Relaxed structures: Fm-3m Ag(111) on I4/mcm Hf2Ge(112)

13 cells of Ag(111) on 2 of Hf2Ge(112), with [13-4] along [11-1]; the film is strained by +3.2% and +2.6% in the plane and −2.1% along its normal. The learned potential PET-MAD placed the film on the substrate, for up to three pairs of terminations. DFT then relaxed up to 6 Å on each side of the interface, with the rest of the substrate held and the rest of the film rigid, and the same atoms of each slab alone.

The interface (Ag65Ge24Hf48), relaxed in r2SCAN+rVV10:
137
Lattice="-10.683 0 0 -5.3415 -9.2995 0 0 0 38.4" pbc="T T F"
Hf -7.654 -2.326 7.387
Hf -2.312 -2.326 7.387
Ge -8.944 -4.655 7.724
Ge -3.603 -4.655 7.724
Ge -8.942 0.001 7.717
Ge -3.601 0.001 7.717
Hf -11.64 -8.554 7.957
Hf -6.299 -8.554 7.957
Hf -11.64 -5.405 7.958
Hf -6.298 -5.405 7.958
Hf -10.394 -2.324 8.7
Hf -5.052 -2.324 8.7
Hf -14.143 -6.975 9.26
Hf -8.802 -6.975 9.26
Ge -15.511 -9.279 10.171
Ge -10.169 -9.279 10.171
Ge -10.17 -4.671 10.171
Ge -4.828 -4.671 10.171
Hf -7.524 -3.771 10.158
Hf -2.182 -3.771 10.158
Hf -7.523 -0.88 10.156
Hf -2.181 -0.88 10.156
Hf -11.622 -6.974 10.806
Hf -6.28 -6.974 10.806
Hf -10.09 -2.324 11.778
Hf -4.748 -2.324 11.778
Hf -14.166 -8.417 12.444
Hf -8.825 -8.417 12.444
Hf -8.825 -5.532 12.444
Hf -3.483 -5.532 12.444
Ge -11.496 -4.65 12.444
Ge -6.154 -4.65 12.444
Ge -6.154 0 12.444
Ge -0.813 0 12.444
Hf -7.569 -2.325 13.154
Hf -2.228 -2.325 13.154
Hf -11.375 -6.975 14.022
Hf -6.033 -6.975 14.022
Ge -12.79 -4.65 14.732
Ge -7.448 -4.65 14.732
Hf -10.119 -3.767 14.732
Hf -4.777 -3.767 14.732
Hf -10.119 -0.882 14.732
Hf -4.777 -0.882 14.732
Ge -7.448 0 14.732
Ge -2.107 0 14.732
Hf -14.196 -6.973 15.421
Hf -8.855 -6.975 15.417
Hf -7.322 -2.322 16.378
Hf -2.006 -2.33 16.386
Ge -14.104 -9.294 17.011
Hf -11.434 -8.42 17.041
Hf -6.1 -8.443 17.023
Hf -11.442 -5.52 17.014
Hf -6.103 -5.532 17.015
Ge -3.436 -4.662 17.025
Ge -8.764 -4.638 16.995
Ge -3.425 -0.002 17.019
Hf -10.134 -2.315 17.772
Hf -4.796 -2.324 17.868
Hf -8.641 -6.961 18.514
Hf -13.965 -6.986 18.582
Hf -7.362 -3.81 19.246
Ge -10.05 -4.617 19.329
Hf -12.729 -3.892 19.292
Hf -7.373 -0.766 19.284
Hf -2.056 -0.82 19.302
Ge -4.728 -4.703 19.376
Ge -10.103 -0.03 19.404
Ge -4.728 0 19.451
Hf -6.128 -7.026 19.784
Hf -11.378 -6.929 19.832
Ag -9.724 -2.317 20.831
Ag -14.065 -8.407 21.5
Ag -8.527 -7.596 21.474
Ag -13.261 -5.696 21.668
Ag -7.617 -4.96 21.825
Ag -4.693 -3.687 21.753
Ag -7.09 -2.167 21.778
Ag -3.748 -1.071 21.766
Ag -11.394 -8.8 21.9
Ag -10.429 -5.073 21.878
Ag -1.659 -2.869 21.862
Ag -0.833 -0.048 21.858
Ag -5.299 -6.449 22.242
Ag -12.79 -7.575 24.029
Ag -9.963 -6.974 23.963
Ag -8.248 -1.095 24.037
Ag -7.885 -9.069 24.076
Ag -11.921 -4.708 24.136
Ag -9.056 -3.957 24.077
Ag -6.209 -3.424 24.117
Ag -3.319 -2.615 24.11
Ag -11.035 -1.85 24.098
Ag -4.912 -8.354 24.16
Ag -7.165 -6.288 24.204
Ag -4.002 -5.367 24.234
Ag -5.357 -0.606 24.2
Ag -12.347 -9.295 26.413
Ag -9.471 -8.58 26.413
Ag -6.595 -7.864 26.413
Ag -14.401 -7.149 26.413
Ag -11.525 -6.434 26.413
Ag -8.649 -5.718 26.413
Ag -5.773 -5.003 26.413
Ag -2.897 -4.287 26.413
Ag -10.703 -3.572 26.413
Ag -7.827 -2.857 26.413
Ag -4.951 -2.142 26.413
Ag -2.075 -1.426 26.413
Ag -9.882 -0.711 26.413
Ag -13.989 -8.823 28.718
Ag -11.113 -8.108 28.718
Ag -8.237 -7.393 28.718
Ag -5.361 -6.677 28.718
Ag -13.168 -5.962 28.718
Ag -10.291 -5.247 28.718
Ag -7.415 -4.531 28.718
Ag -4.539 -3.816 28.718
Ag -12.346 -3.101 28.718
Ag -9.47 -2.385 28.718
Ag -6.594 -1.67 28.718
Ag -3.717 -0.955 28.718
Ag -0.841 -0.239 28.718
Ag -7.826 -9.058 31.023
Ag -4.95 -8.342 31.023
Ag -12.757 -7.627 31.023
Ag -9.88 -6.912 31.023
Ag -7.004 -6.196 31.023
Ag -4.128 -5.481 31.023
Ag -11.935 -4.766 31.023
Ag -9.059 -4.05 31.023
Ag -6.182 -3.335 31.023
Ag -3.306 -2.62 31.023
Ag -11.113 -1.904 31.023
Ag -8.237 -1.189 31.023
Ag -5.361 -0.474 31.023

The strained slab of Fm-3m Ag(111) alone (Ag65), relaxed in r2SCAN+rVV10:
65
Lattice="-10.683 0 0 -5.3415 -9.2995 0 0 0 22.4" pbc="T T F"
Ag -13.985 -8.789 6.641
Ag -11.107 -8.074 6.642
Ag -8.23 -7.36 6.642
Ag -5.358 -6.643 6.641
Ag -13.164 -5.928 6.641
Ag -10.286 -5.214 6.641
Ag -7.41 -4.495 6.641
Ag -4.534 -3.782 6.641
Ag -12.34 -3.068 6.641
Ag -9.464 -2.352 6.641
Ag -6.588 -1.634 6.641
Ag -3.712 -0.92 6.641
Ag -0.835 -0.207 6.641
Ag -7.829 -9.019 8.909
Ag -4.955 -8.302 8.909
Ag -12.761 -7.588 8.909
Ag -9.883 -6.872 8.91
Ag -7.009 -6.156 8.909
Ag -4.132 -5.442 8.909
Ag -11.939 -4.728 8.909
Ag -9.063 -4.011 8.909
Ag -6.186 -3.295 8.909
Ag -3.31 -2.581 8.909
Ag -11.117 -1.865 8.909
Ag -8.241 -1.149 8.909
Ag -5.364 -0.434 8.909
Ag -12.354 -9.262 11.189
Ag -9.478 -8.546 11.189
Ag -6.601 -7.831 11.189
Ag -14.408 -7.116 11.189
Ag -11.532 -6.401 11.189
Ag -8.656 -5.685 11.189
Ag -5.78 -4.97 11.189
Ag -2.904 -4.254 11.189
Ag -10.71 -3.539 11.189
Ag -7.834 -2.824 11.189
Ag -4.958 -2.108 11.189
Ag -2.082 -1.393 11.189
Ag -9.889 -0.678 11.189
Ag -13.996 -8.79 13.494
Ag -11.12 -8.075 13.494
Ag -8.244 -7.36 13.494
Ag -5.368 -6.644 13.494
Ag -13.175 -5.929 13.494
Ag -10.298 -5.214 13.494
Ag -7.422 -4.498 13.494
Ag -4.546 -3.783 13.494
Ag -12.353 -3.067 13.494
Ag -9.477 -2.352 13.494
Ag -6.6 -1.637 13.494
Ag -3.724 -0.921 13.494
Ag -0.848 -0.206 13.494
Ag -7.833 -9.025 15.8
Ag -4.957 -8.309 15.8
Ag -12.763 -7.594 15.8
Ag -9.887 -6.879 15.8
Ag -7.011 -6.163 15.8
Ag -4.135 -5.448 15.8
Ag -11.942 -4.733 15.8
Ag -9.066 -4.017 15.8
Ag -6.189 -3.302 15.8
Ag -3.313 -2.587 15.8
Ag -11.12 -1.871 15.8
Ag -8.244 -1.156 15.8
Ag -5.367 -0.441 15.8

The interface (Ag65Ge24Hf48), relaxed in r2SCAN+rVV10:
137
Lattice="-10.683 0 0 -5.3415 -9.2995 0 0 0 38.4" pbc="T T F"
Ge -9.001 -4.639 7.439
Ge -3.659 -4.639 7.439
Ge -9.005 -0.011 7.433
Ge -3.664 -0.011 7.433
Hf -11.692 -8.473 7.632
Hf -6.35 -8.473 7.632
Hf -11.687 -5.488 7.635
Hf -6.345 -5.488 7.635
Hf -10.224 -2.322 8.275
Hf -4.882 -2.322 8.275
Hf -14.149 -6.974 8.942
Hf -8.807 -6.974 8.942
Ge -15.52 -9.282 9.784
Ge -10.179 -9.282 9.784
Ge -10.179 -4.669 9.784
Ge -4.838 -4.669 9.784
Hf -7.529 -3.777 9.809
Hf -2.187 -3.777 9.809
Hf -7.527 -0.877 9.804
Hf -2.185 -0.877 9.804
Hf -11.626 -6.974 10.464
Hf -6.285 -6.974 10.464
Hf -10.078 -2.324 11.354
Hf -4.736 -2.324 11.354
Ge -11.501 -9.295 12.083
Ge -6.16 -9.295 12.083
Hf -14.178 -8.416 12.095
Hf -8.836 -8.416 12.095
Hf -8.833 -5.538 12.09
Hf -3.491 -5.538 12.09
Ge -11.499 -4.655 12.084
Ge -6.158 -4.655 12.084
Hf -7.569 -2.325 12.785
Hf -2.228 -2.325 12.785
Hf -11.375 -6.975 13.653
Hf -6.033 -6.975 13.653
Ge -12.79 -4.65 14.363
Ge -7.448 -4.65 14.363
Hf -10.119 -3.767 14.363
Hf -4.777 -3.767 14.363
Hf -10.119 -0.882 14.363
Hf -4.777 -0.882 14.363
Ge -7.448 0 14.363
Ge -2.107 0 14.363
Hf -14.195 -6.974 15.085
Hf -8.857 -6.976 15.066
Hf -7.33 -2.325 15.947
Hf -1.987 -2.33 15.954
Ge -3.421 -0.02 16.646
Hf -11.432 -8.426 16.692
Hf -6.08 -8.415 16.692
Hf -11.429 -5.53 16.687
Hf -6.077 -5.534 16.689
Ge -8.76 -4.636 16.651
Ge -3.408 -4.641 16.671
Ge -8.755 -0.019 16.662
Hf -10.159 -2.312 17.419
Hf -4.821 -2.345 17.419
Hf -8.644 -6.978 18.147
Hf -13.954 -6.979 18.159
Hf -7.343 -3.822 18.891
Hf -7.361 -0.892 18.925
Hf -1.998 -0.829 18.874
Ge -10.104 -4.655 19.027
Hf -12.731 -3.774 18.964
Ge -4.741 -0.013 19.021
Ge -15.375 -9.238 19.107
Ge -4.698 -4.72 19.117
Hf -11.401 -6.989 19.55
Hf -6.146 -6.968 19.555
Hf -9.982 -2.321 20.398
Hf -4.671 -2.344 20.426
Ag -8.582 -8.37 21.012
Ag -8.637 -5.494 21.06
Ag -13.813 -6.758 21.156
Ag -1.947 -1.871 21.531
Ag -11.36 -4.431 21.641
Ag -7.389 -2.672 21.574
Ag -5.893 -0.176 21.645
Ag -8.57 -0.119 21.616
Ag -5.859 -8.779 21.717
Ag -5.948 -5.051 21.714
Ag -3.332 -4.222 21.979
Ag -10.841 -6.93 22.316
Ag -7.612 -6.982 23.248
Ag -9.748 -2.651 23.239
Ag -4.114 -1.638 23.26
Ag -4.908 -6.818 23.718
Ag -12.527 -8.399 23.909
Ag -7.653 -4.373 24.021
Ag -1.721 -0.342 24.015
Ag -13.086 -5.78 24.057
Ag -12.428 -3.079 24.126
Ag -6.808 -1.73 24.103
Ag -9.685 -0.168 24.14
Ag -9.7 -8.442 24.218
Ag -10.304 -5.164 24.214
Ag -4.91 -4.017 24.169
Ag -8.022 -8.927 26.399
Ag -5.146 -8.211 26.399
Ag -12.953 -7.496 26.399
Ag -10.077 -6.78 26.399
Ag -7.2 -6.065 26.399
Ag -4.324 -5.35 26.399
Ag -12.131 -4.635 26.399
Ag -9.255 -3.919 26.399
Ag -6.379 -3.204 26.399
Ag -3.503 -2.489 26.399
Ag -11.309 -1.773 26.399
Ag -8.433 -1.058 26.399
Ag -5.557 -0.342 26.399
Ag -12.541 -9.17 28.704
Ag -9.665 -8.455 28.704
Ag -6.789 -7.74 28.704
Ag -14.595 -7.024 28.704
Ag -11.719 -6.309 28.704
Ag -8.843 -5.594 28.704
Ag -5.967 -4.878 28.704
Ag -3.091 -4.163 28.704
Ag -10.897 -3.448 28.704
Ag -8.021 -2.732 28.704
Ag -5.145 -2.017 28.704
Ag -2.269 -1.302 28.704
Ag -10.076 -0.586 28.704
Ag -14.184 -8.69 31.01
Ag -11.308 -7.974 31.01
Ag -8.432 -7.259 31.01
Ag -5.556 -6.543 31.01
Ag -13.362 -5.828 31.01
Ag -10.486 -5.113 31.01
Ag -7.61 -4.397 31.01
Ag -4.734 -3.682 31.01
Ag -1.858 -2.967 31.01
Ag -9.665 -2.251 31.01
Ag -6.788 -1.536 31.01
Ag -3.912 -0.821 31.01
Ag -1.036 -0.105 31.01

The interface (Ag65Ge24Hf48), relaxed in r2SCAN+rVV10:
137
Lattice="-10.683 0 0 -5.3415 -9.2995 0 0 0 38.4" pbc="T T F"
Hf -14.274 -6.97 7.081
Hf -8.933 -6.97 7.081
Hf -7.533 -2.327 7.957
Hf -2.192 -2.327 7.957
Ge -8.949 -4.595 8.244
Ge -3.607 -4.595 8.244
Ge -8.948 -0.056 8.236
Ge -3.606 -0.056 8.236
Hf -11.638 -8.433 8.529
Hf -6.297 -8.433 8.529
Hf -11.638 -5.518 8.524
Hf -6.297 -5.518 8.524
Hf -10.33 -2.322 9.286
Hf -4.988 -2.322 9.286
Hf -14.124 -6.974 9.983
Hf -8.783 -6.974 9.983
Hf -7.535 -3.771 10.723
Hf -2.193 -3.771 10.723
Hf -7.533 -0.88 10.721
Hf -2.192 -0.88 10.721
Ge -15.531 -9.28 10.761
Ge -10.189 -9.28 10.761
Ge -10.19 -4.668 10.758
Ge -4.848 -4.668 10.758
Hf -11.623 -6.973 11.463
Hf -6.282 -6.973 11.463
Hf -10.089 -2.324 12.364
Hf -4.748 -2.324 12.364
Hf -14.166 -8.417 13.034
Hf -8.825 -8.417 13.034
Hf -8.825 -5.532 13.034
Hf -3.483 -5.532 13.034
Ge -11.496 -4.65 13.034
Ge -6.154 -4.65 13.034
Ge -6.154 0 13.034
Ge -0.813 0 13.034
Hf -7.569 -2.325 13.744
Hf -2.228 -2.325 13.744
Hf -11.375 -6.975 14.613
Hf -6.033 -6.975 14.613
Ge -12.81 -4.646 15.331
Ge -7.468 -4.645 15.329
Hf -10.135 -3.777 15.346
Hf -4.792 -3.775 15.346
Hf -10.136 -0.894 15.33
Hf -4.799 -0.891 15.338
Ge -7.469 -0.016 15.334
Ge -2.131 -0.017 15.332
Hf -14.223 -6.989 16.068
Hf -8.882 -6.984 16.062
Hf -7.364 -2.334 16.971
Hf -2.025 -2.332 16.971
Ge -8.805 -9.295 17.628
Hf -11.462 -8.454 17.6
Hf -6.118 -8.446 17.578
Hf -11.418 -5.523 17.582
Hf -6.08 -5.532 17.576
Ge -8.764 -4.68 17.637
Ge -3.416 -4.675 17.637
Ge -8.803 -0.015 17.644
Hf -10.18 -2.363 18.372
Hf -4.837 -2.322 18.373
Hf -14.046 -7.007 19.166
Hf -8.674 -7.002 19.176
Hf -2.067 -0.817 19.843
Ge -4.699 -4.681 19.938
Hf -12.705 -3.852 19.901
Hf -7.341 -3.89 19.874
Hf -7.427 -0.852 19.898
Ge -10.149 -0.022 19.942
Ge -10.144 -9.268 20.038
Ge -10.032 -4.68 19.989
Ag -11.513 -6.93 20.321
Ag -6.174 -7.057 20.402
Ag -9.896 -2.277 21.391
Ag -4.58 -2.326 21.365
Ag -13.69 -5.862 21.958
Ag -8.351 -5.745 22.011
Ag -14.449 -8.531 22.112
Ag -8.488 -8.548 22.075
Ag -11.581 -9.036 22.299
Ag -5.632 -5.008 22.304
Ag -11.174 -4.715 22.327
Ag -7.239 -2.509 22.305
Ag -1.962 -2.165 22.273
Ag -3.796 -3.781 24.21
Ag -0.213 -0.196 24.205
Ag -7.428 -7.26 24.327
Ag -4.593 -6.694 24.344
Ag -10.273 -7.944 24.424
Ag -12.446 -5.974 24.444
Ag -8.932 -2.255 24.378
Ag -5.753 -1.582 24.417
Ag -3.016 -0.837 24.438
Ag -13.242 -8.816 24.505
Ag -9.542 -5.179 24.483
Ag -6.824 -4.344 24.529
Ag -11.624 -3.094 24.543
Ag -7.12 -8.986 26.718
Ag -14.926 -8.271 26.718
Ag -12.05 -7.556 26.718
Ag -9.174 -6.84 26.718
Ag -6.298 -6.125 26.718
Ag -3.421 -5.41 26.718
Ag -11.228 -4.694 26.718
Ag -8.352 -3.979 26.718
Ag -5.476 -3.264 26.718
Ag -2.6 -2.548 26.718
Ag -10.407 -1.833 26.718
Ag -7.53 -1.118 26.718
Ag -4.654 -0.402 26.718
Ag -11.638 -9.23 29.023
Ag -8.762 -8.515 29.023
Ag -5.886 -7.8 29.023
Ag -13.693 -7.084 29.023
Ag -10.816 -6.369 29.023
Ag -7.94 -5.653 29.023
Ag -5.064 -4.938 29.023
Ag -12.871 -4.223 29.023
Ag -9.995 -3.507 29.023
Ag -7.119 -2.792 29.023
Ag -4.242 -2.077 29.023
Ag -1.366 -1.361 29.023
Ag -9.173 -0.646 29.023
Ag -13.281 -8.749 31.329
Ag -10.405 -8.034 31.329
Ag -7.529 -7.319 31.329
Ag -4.653 -6.603 31.329
Ag -12.46 -5.888 31.329
Ag -9.584 -5.173 31.329
Ag -6.707 -4.457 31.329
Ag -3.831 -3.742 31.329
Ag -11.638 -3.026 31.329
Ag -8.762 -2.311 31.329
Ag -5.886 -1.596 31.329
Ag -3.009 -0.88 31.329
Ag -0.133 -0.165 31.329
